Relaxed structures: Fd-3m YRh2(100) on R-3m Sb(0001)

3 cells of YRh2(100) on 5 of Sb(0001), with [001] along [10-10]; the film is strained by +0.2% and −3.5% in the plane and +2.2% along its normal. The learned potential PET-MAD placed the film on the substrate, for up to three pairs of terminations. DFT then relaxed up to 6 Å on each side of the interface, with the rest of the substrate held and the rest of the film rigid, and the same atoms of each slab alone.

The interface (42 Rh, 40 Sb and 21 Y atoms), relaxed in r2SCAN+rVV10:
103
Lattice="0 7.4992 0 -10.8241 -3.7496 0 0 0 40.32" pbc="T T F"
Sb -8.659 0.005 6.617
Sb -4.329 0.005 6.617
Sb 0.001 0.005 6.617
Sb -6.494 3.755 6.617
Sb -2.164 3.755 6.617
Sb -8.656 -2.495 8.119
Sb -10.821 1.255 8.119
Sb -6.492 1.255 8.119
Sb -2.162 1.255 8.119
Sb -4.327 5.004 8.119
Sb -10.819 -1.246 10.438
Sb -6.49 -1.246 10.438
Sb -8.654 2.503 10.438
Sb -4.325 2.503 10.438
Sb -2.16 6.253 10.438
Sb -8.659 0 11.928
Sb -4.33 0 11.928
Sb 0 0 11.928
Sb -6.495 3.75 11.928
Sb -2.165 3.75 11.928
Sb -8.659 -2.5 14.19
Sb -6.495 1.25 14.19
Sb -2.165 1.25 14.19
Sb -4.33 4.999 14.19
Sb 0 4.999 14.19
Sb -10.822 -1.254 15.728
Sb -6.499 -1.257 15.66
Sb -8.643 2.492 15.698
Sb -4.354 2.477 15.73
Sb -2.213 6.253 15.776
Sb -4.438 0.25 17.995
Sb -2.252 3.631 18.345
Sb -7.37 -0.03 18.376
Sb -6.606 4.588 18.546
Sb -10.44 0.902 18.578
Sb -9.94 3.719 18.563
Sb -4.037 5.29 19.802
Sb -1.56 0.746 20.295
Sb -6.267 1.74 20.643
Rh -0.797 3.414 20.602
Rh -7.986 3.641 20.613
Rh -4.128 0.244 20.673
Sb -9.483 -1.699 20.758
Y -6.629 -1.276 21.48
Y -10.391 2.347 21.552
Y -3.377 2.811 21.659
Rh -4.143 5.436 22.549
Rh -0.528 1.538 22.629
Rh -2.368 -0.249 22.73
Rh -7.803 1.628 22.72
Rh -6.044 3.579 22.694
Rh -9.653 -0.168 22.836
Y -5.063 0.741 23.603
Y -8.669 4.458 23.579
Y -1.456 4.47 23.636
Rh -5.892 -2.02 24.538
Rh -2.339 1.65 24.545
Rh -4.123 3.565 24.514
Rh -7.749 -0.219 24.582
Rh -9.552 1.693 24.63
Rh -0.525 7.276 24.589
Y -10.446 -1.163 25.521
Y -6.832 2.63 25.497
Y -3.236 6.361 25.535
Rh -7.714 -2.109 26.445
Rh -4.149 1.685 26.445
Rh -5.936 -0.21 26.489
Rh -2.321 3.534 26.46
Rh -9.552 3.553 26.505
Rh -0.532 5.421 26.488
Y -8.635 0.743 27.425
Y -1.419 0.743 27.425
Y -5.027 4.493 27.425
Rh -9.536 -2.069 28.381
Rh -4.126 -0.195 28.381
Rh -5.928 1.68 28.381
Rh -7.734 3.555 28.381
Rh -0.518 3.555 28.381
Rh -2.32 5.43 28.381
Y -6.862 -1.16 29.346
Y -10.47 2.589 29.346
Y -3.253 2.589 29.346
Rh -9.543 -0.208 30.335
Rh -2.326 -0.208 30.335
Rh -7.741 1.689 30.313
Rh -0.525 1.689 30.313
Rh -5.935 3.542 30.335
Rh -4.133 5.439 30.313
Y -5.102 0.697 31.198
Y -8.71 4.446 31.198
Y -1.494 4.446 31.198
Rh -7.733 -0.212 32.18
Rh -9.599 1.651 32.155
Rh -2.383 1.65 32.155
Rh -4.125 3.538 32.18
Rh -5.991 5.4 32.155
Rh -0.517 7.288 32.18
Y -10.528 -1.172 33.185
Y -6.92 2.577 33.185
Y -3.312 6.327 33.185
Rh -8.068 -2.338 33.709
Rh -4.46 1.411 33.709
Rh -0.852 5.161 33.709

The strained slab of Fd-3m YRh2(100) alone (42 Rh and 21 Y atoms), relaxed in r2SCAN+rVV10:
63
Lattice="0 7.4992 0 -10.8241 -3.7496 0 0 0 25.6" pbc="T T F"
Rh -4.465 0.076 6.529
Rh -8.073 3.826 6.529
Rh -0.856 3.826 6.529
Y -6.967 -1.035 7.028
Y -10.575 2.714 7.028
Y -3.359 2.714 7.028
Rh -9.644 -0.138 8.112
Rh -2.428 -0.138 8.112
Rh -7.751 1.712 8.068
Rh -0.535 1.712 8.068
Rh -6.036 3.611 8.112
Rh -4.143 5.462 8.068
Y -8.738 -2.931 9.005
Y -5.13 0.818 9.005
Y -1.522 4.568 9.004
Rh -5.952 -2.027 9.928
Rh -7.758 -0.188 9.92
Rh -9.56 1.723 9.928
Rh -2.344 1.723 9.928
Rh -4.149 3.561 9.92
Rh -0.542 7.311 9.92
Y -10.486 -1.075 10.88
Y -3.27 -1.075 10.88
Y -6.878 2.675 10.88
Rh -7.761 -2.049 11.844
Rh -4.153 1.701 11.844
Rh -0.545 5.45 11.844
Rh -5.962 -0.163 11.857
Rh -9.57 3.587 11.857
Rh -2.354 3.587 11.857
Y -8.659 0.778 12.796
Y -1.443 0.778 12.796
Y -5.051 4.527 12.796
Rh -9.56 -2.034 13.753
Rh -4.15 -0.16 13.753
Rh -5.952 1.715 13.753
Rh -7.758 3.59 13.753
Rh -0.542 3.59 13.753
Rh -2.344 5.465 13.753
Y -6.886 -1.126 14.718
Y -10.494 2.624 14.718
Y -3.278 2.624 14.718
Rh -9.567 -0.173 15.707
Rh -2.351 -0.173 15.707
Rh -7.766 1.724 15.684
Rh -0.55 1.724 15.684
Rh -5.959 3.577 15.707
Rh -4.158 5.473 15.684
Y -8.734 -3.018 16.57
Y -5.126 0.731 16.57
Y -1.518 4.481 16.57
Rh -6.015 -2.064 17.527
Rh -9.623 1.685 17.527
Rh -2.407 1.685 17.527
Rh -7.757 -0.177 17.552
Rh -0.541 -0.177 17.552
Rh -4.149 3.573 17.552
Y -10.553 -1.138 18.557
Y -3.337 -1.138 18.557
Y -6.945 2.612 18.557
Rh -8.093 -2.304 19.081
Rh -4.485 1.446 19.081
Rh -0.877 5.196 19.081

The interface (42 Rh, 40 Sb and 21 Y atoms), relaxed in r2SCAN+rVV10:
103
Lattice="0 7.4992 0 -10.8241 -3.7496 0 0 0 40.32" pbc="T T F"
Sb -8.659 0.005 6.634
Sb -4.329 0.005 6.634
Sb 0.001 0.005 6.634
Sb -6.494 3.755 6.634
Sb -2.164 3.755 6.634
Sb -8.656 -2.495 8.136
Sb -10.821 1.255 8.136
Sb -6.492 1.255 8.136
Sb -2.162 1.255 8.136
Sb -4.327 5.004 8.136
Sb -10.819 -1.246 10.456
Sb -6.49 -1.246 10.456
Sb -8.654 2.503 10.456
Sb -4.325 2.503 10.456
Sb -2.16 6.253 10.456
Sb -8.659 0 11.945
Sb -4.33 0 11.945
Sb 0 0 11.945
Sb -6.495 3.75 11.945
Sb -2.165 3.75 11.945
Sb -8.659 -2.5 14.207
Sb -6.495 1.25 14.207
Sb -2.165 1.25 14.207
Sb -4.33 4.999 14.207
Sb 0 4.999 14.207
Sb -10.807 -1.268 15.658
Sb -6.479 -1.237 15.748
Sb -8.663 2.492 15.723
Sb -4.304 2.501 15.767
Sb -2.157 6.221 15.754
Sb -2.003 3.514 17.836
Sb -4.516 0.175 17.916
Sb -9.978 0.004 18.641
Sb -6.605 4.14 18.697
Sb -6.964 1.362 19.154
Sb -9.973 -2.817 19.322
Sb -3.74 5.231 19.308
Sb -2.226 1.066 19.512
Sb -10.654 1.608 21.037
Rh -6.335 3.083 21.148
Sb -6.996 -1.604 21.201
Rh -9.681 -0.964 21.217
Rh -2.349 6.332 21.307
Y -4.731 0.601 21.462
Rh -0.594 0.733 21.617
Rh -7.851 0.902 21.61
Rh -4.531 4.827 21.677
Y -2.025 3.3 21.911
Y -8.832 3.639 22.401
Rh -4.497 2.687 23.342
Rh -9.856 0.821 23.446
Rh -2.625 0.819 23.364
Rh -8.138 -1.122 23.52
Rh -6.317 4.506 23.547
Rh -0.846 6.393 23.506
Y -3.596 5.615 24.111
Y -10.799 -1.925 24.22
Y -7.013 1.574 24.188
Rh -2.668 2.722 25.234
Rh -4.434 0.778 25.294
Rh -9.828 2.644 25.324
Rh -0.855 4.522 25.32
Rh -6.295 -1.087 25.367
Rh -8.111 4.526 25.371
Y -1.763 -0.14 26.199
Y -5.34 3.597 26.211
Y -8.977 -0.135 26.276
Rh -9.879 -2.966 27.205
Rh -4.47 -1.092 27.205
Rh -6.271 0.784 27.205
Rh -8.078 2.658 27.205
Rh -0.861 2.658 27.205
Rh -2.663 4.533 27.205
Y -7.174 -2.029 28.162
Y -10.783 1.721 28.162
Y -3.566 1.721 28.162
Rh -9.859 -1.102 29.13
Rh -8.101 0.788 29.126
Rh -0.885 0.788 29.126
Rh -6.251 2.648 29.13
Rh -4.493 4.538 29.126
Rh -2.643 6.398 29.13
Y -5.37 -0.156 30.022
Y -8.978 3.593 30.022
Y -1.762 3.593 30.022
Rh -8.029 -1.064 31.079
Rh -9.92 0.753 31.083
Rh -2.704 0.753 31.083
Rh -4.421 2.686 31.079
Rh -6.312 4.503 31.083
Rh -0.813 6.435 31.079
Y -10.782 -2.03 31.803
Y -7.174 1.72 31.803
Y -3.566 5.469 31.803
Rh -6.17 -1.113 32.918
Rh -4.574 0.794 32.911
Rh -9.778 2.636 32.918
Rh -2.562 2.636 32.918
Rh -8.182 4.543 32.911
Rh -0.966 4.543 32.911
Y -8.974 -0.162 33.734
Y -1.758 -0.162 33.734
Y -5.365 3.587 33.734

The strained slab of Fd-3m YRh2(100) alone (42 Rh and 21 Y atoms), relaxed in r2SCAN+rVV10:
63
Lattice="0 7.4992 0 -10.8241 -3.7496 0 0 0 25.6" pbc="T T F"
Rh -9.924 -1.069 6.763
Rh -8.064 0.775 6.763
Rh -0.848 0.775 6.763
Rh -6.316 2.68 6.763
Rh -4.456 4.525 6.763
Rh -2.708 6.43 6.763
Y -5.388 -0.149 7.346
Y -8.996 3.601 7.346
Y -1.78 3.601 7.346
Rh -8.095 -1.113 8.566
Rh -9.895 0.815 8.567
Rh -2.679 0.815 8.567
Rh -4.487 2.637 8.566
Rh -6.287 4.565 8.567
Rh -0.879 6.387 8.566
Y -10.8 -2.023 9.377
Y -7.191 1.727 9.377
Y -3.583 5.476 9.377
Rh -6.273 -1.052 10.4
Rh -4.503 0.756 10.399
Rh -9.881 2.698 10.4
Rh -2.665 2.698 10.4
Rh -8.111 4.505 10.399
Rh -0.894 4.505 10.399
Y -8.996 -0.148 11.32
Y -1.78 -0.148 11.32
Y -5.388 3.602 11.32
Rh -9.896 -2.959 12.323
Rh -4.486 -1.085 12.323
Rh -6.288 0.79 12.323
Rh -8.094 2.665 12.323
Rh -0.878 2.665 12.323
Rh -2.68 4.54 12.323
Y -7.191 -2.022 13.28
Y -10.799 1.728 13.28
Y -3.583 1.728 13.28
Rh -9.876 -1.095 14.249
Rh -8.118 0.795 14.245
Rh -0.902 0.795 14.245
Rh -6.268 2.655 14.249
Rh -4.51 4.545 14.245
Rh -2.66 6.404 14.249
Y -5.387 -0.149 15.141
Y -8.995 3.6 15.141
Y -1.779 3.6 15.141
Rh -8.045 -1.057 16.198
Rh -9.937 0.76 16.202
Rh -2.721 0.76 16.202
Rh -4.437 2.693 16.198
Rh -6.329 4.51 16.202
Rh -0.829 6.442 16.198
Y -10.798 -2.023 16.922
Y -7.19 1.727 16.922
Y -3.582 5.476 16.922
Rh -6.186 -1.106 18.036
Rh -4.591 0.8 18.029
Rh -9.795 2.643 18.036
Rh -2.579 2.643 18.036
Rh -8.199 4.55 18.029
Rh -0.983 4.55 18.029
Y -8.99 -0.155 18.852
Y -1.774 -0.155 18.852
Y -5.382 3.594 18.852

The interface (42 Rh, 40 Sb and 21 Y atoms), relaxed in r2SCAN+rVV10:
103
Lattice="0 7.4992 0 -10.8241 -3.7496 0 0 0 40.32" pbc="T T F"
Sb -8.659 0.005 6.899
Sb -4.329 0.005 6.899
Sb 0.001 0.005 6.899
Sb -6.494 3.755 6.899
Sb -2.164 3.755 6.899
Sb -8.656 -2.495 8.401
Sb -10.821 1.255 8.401
Sb -6.492 1.255 8.401
Sb -2.162 1.255 8.401
Sb -4.327 5.004 8.401
Sb -10.819 -1.246 10.721
Sb -6.49 -1.246 10.721
Sb -8.654 2.503 10.721
Sb -4.325 2.503 10.721
Sb -2.16 6.253 10.721
Sb -8.659 0 12.21
Sb -4.33 0 12.21
Sb 0 0 12.21
Sb -6.495 3.75 12.21
Sb -2.165 3.75 12.21
Sb -8.659 -2.5 14.472
Sb -6.495 1.25 14.472
Sb -2.165 1.25 14.472
Sb -4.33 4.999 14.472
Sb 0 4.999 14.472
Sb -2.189 6.25 15.93
Sb -10.781 -1.222 15.961
Sb -6.486 -1.313 16.14
Sb -8.605 2.481 16.053
Sb -4.311 2.47 16.062
Sb -2.016 3.929 17.963
Sb -8.698 -0.13 18.13
Sb -6.527 3.652 18.091
Sb -4.168 -0.064 18.219
Sb -0.855 0.451 18.263
Sb -8.901 -2.811 19.471
Sb -0.191 5.677 19.724
Sb -6.376 0.586 19.977
Sb -3.698 4.854 20.09
Sb -1.237 2.639 20.396
Y -2.716 0.125 21.047
Y -9.312 -0.07 21.232
Y -6.216 3.639 21.151
Rh -1.581 4.939 21.884
Rh -8.714 -2.794 22.099
Rh -6.755 -0.977 22.208
Rh -10.345 2.805 22.198
Rh -3.277 2.843 22.183
Rh -5.227 1.078 22.257
Y -0.588 1.814 23.212
Y -4.221 5.586 23.169
Y -7.824 1.854 23.352
Rh -8.698 -0.967 24.042
Rh -10.599 0.871 23.975
Rh -3.35 0.904 24.038
Rh -1.479 6.581 23.999
Rh -5.065 2.865 24.097
Rh -6.979 4.615 24.054
Y -2.399 3.745 24.991
Y -6.001 -0.045 25.062
Y -9.655 3.727 25.085
Rh -10.536 -0.961 25.949
Rh -3.296 -0.979 25.942
Rh -8.765 0.924 25.954
Rh -1.531 0.916 25.96
Rh -6.912 2.781 25.992
Rh -5.153 4.693 25.977
Y -7.834 -1.894 26.913
Y -4.226 1.855 26.913
Y -0.618 5.605 26.913
Rh -10.541 -2.832 27.869
Rh -5.127 -0.957 27.869
Rh -6.933 0.918 27.869
Rh -8.735 2.793 27.869
Rh -1.519 2.793 27.869
Rh -3.325 4.667 27.869
Y -9.638 -0.019 28.862
Y -2.422 -0.019 28.862
Y -6.03 3.73 28.862
Rh -8.748 -2.85 29.79
Rh -6.917 -0.938 29.794
Rh -5.14 0.899 29.79
Rh -10.525 2.812 29.794
Rh -3.309 2.812 29.794
Rh -1.532 4.649 29.79
Y -7.833 1.856 30.783
Y -0.617 1.856 30.783
Y -4.225 5.606 30.783
Rh -8.726 -0.983 31.66
Rh -10.547 0.939 31.659
Rh -3.331 0.94 31.659
Rh -5.118 2.767 31.66
Rh -6.939 4.689 31.659
Rh -1.51 6.516 31.66
Y -6.03 -0.017 32.838
Y -9.638 3.732 32.838
Y -2.422 3.732 32.838
Rh -10.566 -0.951 33.444
Rh -3.35 -0.95 33.444
Rh -8.704 0.915 33.437
Rh -1.488 0.915 33.437
Rh -6.958 2.799 33.444
Rh -5.096 4.664 33.437

The strained slab of Fd-3m YRh2(100) alone (42 Rh and 21 Y atoms), relaxed in r2SCAN+rVV10:
63
Lattice="0 7.4992 0 -10.8241 -3.7496 0 0 0 25.6" pbc="T T F"
Y -2.401 -0.054 6.712
Y -9.636 -0.038 6.713
Y -6.027 3.709 6.712
Rh -8.863 -2.799 7.586
Rh -6.818 -1.012 7.585
Rh -5.257 0.952 7.586
Rh -10.426 2.74 7.585
Rh -3.212 2.736 7.585
Rh -1.649 4.698 7.586
Y -7.84 1.845 8.659
Y -0.625 1.844 8.659
Y -4.233 5.594 8.658
Rh -8.697 -0.934 9.431
Rh -10.587 0.868 9.426
Rh -3.372 0.868 9.425
Rh -5.089 2.816 9.432
Rh -6.979 4.618 9.427
Rh -1.481 6.565 9.432
Y -6.035 -0.03 10.447
Y -9.643 3.72 10.447
Y -2.428 3.72 10.447
Rh -10.525 -0.983 11.369
Rh -3.309 -0.983 11.369
Rh -8.762 0.923 11.367
Rh -1.546 0.924 11.367
Rh -6.917 2.766 11.369
Rh -5.154 4.673 11.367
Y -7.84 -1.905 12.318
Y -4.232 1.845 12.318
Y -0.624 5.594 12.318
Rh -10.547 -2.842 13.274
Rh -5.133 -0.967 13.274
Rh -6.939 0.907 13.274
Rh -8.741 2.782 13.274
Rh -1.525 2.782 13.274
Rh -3.331 4.657 13.274
Y -9.644 -0.03 14.267
Y -2.428 -0.03 14.267
Y -6.036 3.72 14.267
Rh -8.754 -2.861 15.195
Rh -6.923 -0.948 15.199
Rh -5.146 0.889 15.195
Rh -10.531 2.801 15.199
Rh -3.315 2.801 15.199
Rh -1.538 4.639 15.195
Y -7.839 1.846 16.188
Y -0.623 1.846 16.188
Y -4.231 5.595 16.188
Rh -8.732 -0.993 17.065
Rh -10.553 0.929 17.064
Rh -3.337 0.929 17.064
Rh -5.124 2.756 17.065
Rh -6.945 4.679 17.064
Rh -1.516 6.506 17.065
Y -6.036 -0.028 18.243
Y -9.644 3.722 18.243
Y -2.428 3.722 18.243
Rh -10.572 -0.961 18.849
Rh -3.356 -0.961 18.849
Rh -8.71 0.904 18.842
Rh -1.494 0.904 18.842
Rh -6.964 2.789 18.849
Rh -5.102 4.654 18.842
